Relaxed surfaces of CaZnHf2O6 (R-3)

Miller indices refer to the conventional cell with roughly a = 5.5 Å, c = 29.2 Å. A slab's termination, or an adsorbate's site, needn't be the most stable one. Unless it was free, the lattice is the bulk crystal's, which may come from another functional.

A (0001) slab with F added as an adsorbate (2 Ca, 1 F, 4 Hf, 12 O and 2 Zn atoms, net moment 1 μB), relaxed in r2SCAN with the first 11 atoms held:
21
Lattice="5.4463 0 0 -2.7231 4.7166 0 0 0 23.863" pbc="T T F"
Zn 0 0 6.778
O 0.887 1.648 7.021
O -1.739 3.124 7.021
O 0.852 4.66 7.021
Hf 2.723 1.572 7.897
Hf 0 3.144 8.267
O 2.076 0.081 9.28
O 4.338 1.757 9.28
O 1.755 2.878 9.28
Ca 0 0 10.267
Ca 2.723 1.572 11.096
O 0.59 1.402 12.014
O -1.478 3.437 11.972
O 1.163 4.551 12.117
Hf 0.259 3.07 13.172
O 2.495 2.575 13.314
Hf -2.565 4.664 13.443
O -0.82 4.549 14.339
O -0.469 1.64 14.456
Zn 3.135 1.228 14.556
F 1.473 3.938 14.89

A (0001) slab with F added as an adsorbate (2 Ca, 1 F, 4 Hf, 12 O and 2 Zn atoms, net moment 1 μB), relaxed in r2SCAN with the first 11 atoms held:
21
Lattice="5.4463 0 0 -2.7231 4.7166 0 0 0 23.863" pbc="T T F"
Zn 0 0 6.778
O 0.887 1.648 7.021
O -1.739 3.124 7.021
O 0.852 4.66 7.021
Hf 2.723 1.572 7.897
Hf 0 3.144 8.267
O 2.076 0.081 9.28
O 4.338 1.757 9.28
O 1.755 2.878 9.28
Ca 0 0 10.267
Ca 2.723 1.572 11.096
O 0.603 1.485 12.05
O -1.741 3.44 12.042
O 1.122 4.498 12.038
Hf 0.011 3.144 13.078
Hf 2.73 4.679 13.444
O 4.512 1.609 14.211
O 1.755 3.106 14.25
O -0.846 4.712 14.267
Zn 2.722 1.547 15.007
F 3.23 2.062 16.642

A (0001) slab with F added as an adsorbate (2 Ca, 1 F, 4 Hf, 12 O and 2 Zn atoms, net moment 1 μB), relaxed in r2SCAN with the first 11 atoms held:
21
Lattice="5.4463 0 0 -2.7231 4.7166 0 0 0 23.863" pbc="T T F"
Zn 0 0 6.778
O 0.887 1.648 7.021
O -1.739 3.124 7.021
O 0.852 4.66 7.021
Hf 2.723 1.572 7.897
Hf 0 3.144 8.267
O 2.076 0.081 9.28
O 4.338 1.757 9.28
O 1.755 2.878 9.28
Ca 0 0 10.267
Ca 2.723 1.572 11.096
O 0.633 1.464 12.004
O -1.824 3.419 12.127
O 1.128 4.571 12.059
Hf 0.025 3.108 12.926
Hf 5.433 0.007 13.57
O 2.065 0.233 14.03
O -0.811 1.709 14.29
O 1.574 3.171 14.257
Zn 2.84 1.895 14.732
F -1.988 4.14 15.458

A (0001) slab (2 Ca, 4 Hf, 12 O and 2 Zn atoms), relaxed in r2SCAN with the first 11 atoms held:
20
Lattice="5.4463 0 0 -2.7231 4.7166 0 0 0 23.863" pbc="T T F"
Zn 0 0 6.778
O 0.887 1.648 7.021
O -1.739 3.124 7.021
O 0.852 4.66 7.021
Hf 2.723 1.572 7.897
Hf 0 3.144 8.267
O 2.076 0.081 9.28
O 4.338 1.757 9.28
O 1.755 2.878 9.28
Ca 0 0 10.267
Ca 2.723 1.572 11.096
O 0.647 1.49 12.081
O -1.757 3.41 12.081
O 1.108 4.531 12.081
Hf 0 3.144 13.092
Hf 2.723 4.715 13.463
O -0.852 1.628 14.338
O 1.738 3.163 14.339
O -0.887 4.639 14.339
Zn 2.723 1.571 14.582
